Relaxed crystal structures

TlCr3S5 (C2/m), relaxed in r2SCAN+rVV10:
{"group": "C2/m", "cell": {"a": 19.247, "b": 3.486, "c": 11.932, "beta": 122.13}, "sites": [["Tl", "4i", 0.2387, 0, 0.3283], ["Cr", "2a", 0, 0, 0], ["Cr", "2c", 0, 0, 0.5], ["Cr", "4i", 0.3362, 0, 0.1125], ["Cr", "4i", 0.4862, 0, 0.7269], ["S", "4i", 0.0762, 0, 0.8928], ["S", "4i", 0.0927, 0, 0.419], ["S", "4i", 0.2451, 0, 0.881], ["S", "4i", 0.4193, 0, 0.8459], ["S", "4i", 0.4211, 0, 0.3508]]}

ZnMnO3 (R-3), relaxed in r2SCAN+rVV10:
{"group": "R-3", "cell": {"a": 4.941, "c": 13.701}, "sites": [["Zn", "6c", 0, 0, 0.1346], ["Mn", "6c", 0, 0, 0.3411], ["O", "18f", 0.0148, 0.3746, 0.9228]]}

Mg4VO5 (I4/m), relaxed in r2SCAN+rVV10:
{"group": "I4/m", "cell": {"a": 6.66, "c": 4.215}, "sites": [["Mg", "8h", 0.1996, 0.3987, 0], ["V", "2a", 0, 0, 0], ["O", "2b", 0, 0, 0.5], ["O", "8h", 0.1035, 0.6945, 0]]}

Mg4VO5 (C2/m), relaxed in r2SCAN+rVV10:
{"group": "C2/m", "cell": {"a": 9.907, "b": 2.953, "c": 7.32, "beta": 119.57}, "sites": [["V", "2a", 0, 0, 0], ["Mg", "4i", 0.2013, 0, 0.7988], ["Mg", "4i", 0.4012, 0, 0.6003], ["O", "2c", 0, 0, 0.5], ["O", "4i", 0.2019, 0, 0.3047], ["O", "4i", 0.3959, 0, 0.1046]]}

AlVO3 (R-3), relaxed in r2SCAN+rVV10:
{"group": "R-3", "cell": {"a": 4.831, "c": 13.62}, "sites": [["Al", "6c", 0, 0, 0.1511], ["V", "6c", 0, 0, 0.3486], ["O", "18f", 0.0132, 0.3146, 0.7545]]}

Li2TcI6 (R-3), relaxed in r2SCAN+rVV10:
{"group": "R-3", "cell": {"a": 7.12, "c": 19.958}, "sites": [["Li", "6c", 0, 0, 0.3314], ["Tc", "3a", 0, 0, 0], ["I", "18f", 0.0051, 0.3154, 0.0807]]}

NiVF6 (R-3), relaxed in r2SCAN+rVV10:
{"group": "R-3", "cell": {"a": 4.843, "c": 13.388}, "sites": [["Ni", "3a", 0, 0, 0], ["V", "3b", 0, 0, 0.5], ["F", "18f", 0.015, 0.3683, 0.2474]]}
